Relaxed crystal structures

Cs3FeO4 (Pnma), relaxed in r2SCAN+U:
{"group": "Pnma", "cell": {"a": 8.269, "b": 10.314, "c": 8.359}, "sites": [["Cs", "8d", 0.0275, 0.0372, 0.2794], ["Cs", "4c", 0.316, 0.25, 0.5657], ["Fe", "4c", 0.267, 0.25, 0.0074], ["O", "4c", 0.4599, 0.25, 0.9361], ["O", "4c", 0.2709, 0.25, 0.2111], ["O", "8d", 0.1859, 0.1002, 0.9552]]}

Cs3FeO4 (Fmm2), relaxed in r2SCAN+U:
{"group": "Fmm2", "cell": {"a": 8.391, "b": 11.356, "c": 7.694}, "sites": [["Cs", "4a", 0, 0, 0], ["Cs", "8b", 0.25, 0.25, 0.1987], ["Fe", "4a", 0, 0, 0.517], ["O", "8c", 0, 0.1394, 0.4201], ["O", "8d", 0.162, 0, 0.6492]]}

Cs3VO4 (Fmm2), no spin, relaxed in r2SCAN+U:
{"group": "Fmm2", "cell": {"a": 8.75, "b": 11.193, "c": 7.647}, "sites": [["Cs", "4a", 0, 0, 0], ["Cs", "8b", 0.25, 0.25, 0.1873], ["V", "4a", 0, 0, 0.5051], ["O", "8c", 0, 0.1302, 0.3824], ["O", "8d", 0.1571, 0, 0.6386]]}

Cs3FeO4 (P212121), relaxed in r2SCAN+U:
{"group": "P2_12_12_1", "cell": {"a": 8.281, "b": 8.373, "c": 10.312}, "sites": [["Cs", "4a", 0.0663, 0.0702, 0.0054], ["Cs", "4a", 0.2185, 0.2724, 0.7114], ["Cs", "4a", 0.2255, 0.2864, 0.289], ["Fe", "4a", 0.0179, 0.5074, 0.0057], ["O", "4a", 0.0199, 0.7123, 0.0076], ["O", "4a", 0.0654, 0.9367, 0.6367], ["O", "4a", 0.0702, 0.9681, 0.3455], ["O", "4a", 0.2098, 0.4322, 0.9939]]}

Cs3VO4 (P213), no spin, relaxed in r2SCAN+U:
{"group": "P2_13", "cell": {"a": 9.057}, "sites": [["Cs", "4a", 0.2783, 0.2783, 0.2783], ["Cs", "4a", 0.7602, 0.7602, 0.7602], ["Cs", "4a", 0.525, 0.525, 0.525], ["V", "4a", -0.0145, -0.0145, -0.0145], ["O", "4a", 0.0941, 0.0941, 0.0941], ["O", "12b", 0.8019, 0.0327, 0.0056]]}

Cs3FeO4 (Pnma), relaxed in r2SCAN+U:
{"group": "Pnma", "cell": {"a": 12.631, "b": 9.318, "c": 6.146}, "sites": [["Cs", "8d", 0.3529, 0.9957, 0.3025], ["Cs", "4c", 0.4143, 0.25, 0.8218], ["Fe", "4c", 0.1463, 0.25, 0.2969], ["O", "4c", 0.2244, 0.25, 0.5232], ["O", "4c", 0.229, 0.25, 0.0782], ["O", "8d", 0.0844, 0.0834, 0.2941]]}

Ag2FeO4 (Pnma), relaxed in r2SCAN+U:
{"group": "Pnma", "cell": {"a": 9.423, "b": 6.983, "c": 5.397}, "sites": [["Ag", "4a", 0, 0, 0], ["Ag", "4c", 0.1486, 0.25, 0.4628], ["Fe", "4c", 0.3122, 0.25, 0.9575], ["O", "4c", 0.1097, 0.25, 0.8935], ["O", "4c", 0.3495, 0.25, 0.2872], ["O", "8d", 0.3792, 0.4679, 0.8094]]}

Cs3FeO4 (Cmm2), relaxed in r2SCAN+U:
{"group": "Cmm2", "cell": {"a": 9.978, "b": 10.465, "c": 7.083}, "sites": [["Cs", "2a", 0, 0, 0], ["Cs", "4c", 0.25, 0.25, 0.4898], ["Fe", "2a", 0, 0, 0.5066], ["O", "4d", 0.1388, 0, 0.3678], ["O", "4e", 0, 0.1439, 0.6304]]}

Cs3FeO4 (I222), relaxed in r2SCAN+U:
{"group": "I222", "cell": {"a": 14.011, "b": 13.361, "c": 13.339}, "sites": [["Cs", "8k", -0.003, 0.1894, 0.3046], ["Cs", "8k", 0.2894, -0.0124, 0.1746], ["Cs", "8k", 0.197, 0.3161, -0.0006], ["Fe", "8k", 0.2493, 0.2378, 0.2464], ["O", "8k", 0.328, 0.3051, 0.3183], ["O", "8k", 0.2021, 0.1363, 0.3085], ["O", "8k", 0.3181, 0.2101, 0.1429], ["O", "8k", 0.1484, 0.3056, 0.2191]]}

Cs3FeO4 (P-42m), relaxed in r2SCAN+U:
{"group": "P-42m", "cell": {"a": 7.093, "c": 7.367}, "sites": [["Cs", "2e", 0.5, 0, 0], ["Cs", "1c", 0, 0, 0.5], ["Fe", "1a", 0, 0, 0], ["O", "4n", 0.133, 0.133, 0.1476]]}

Cs3FeO4 (Pba2), relaxed in r2SCAN+U:
{"group": "Pba2", "cell": {"a": 9.782, "b": 9.933, "c": 7.099}, "sites": [["Cs", "2a", 0, 0, 0], ["Cs", "4c", 0.1852, 0.3184, 0.4999], ["Fe", "2a", 0, 0, 0.4999], ["O", "4c", 0.0304, 0.8582, 0.3669], ["O", "4c", 0.1373, 0.0511, 0.6333]]}
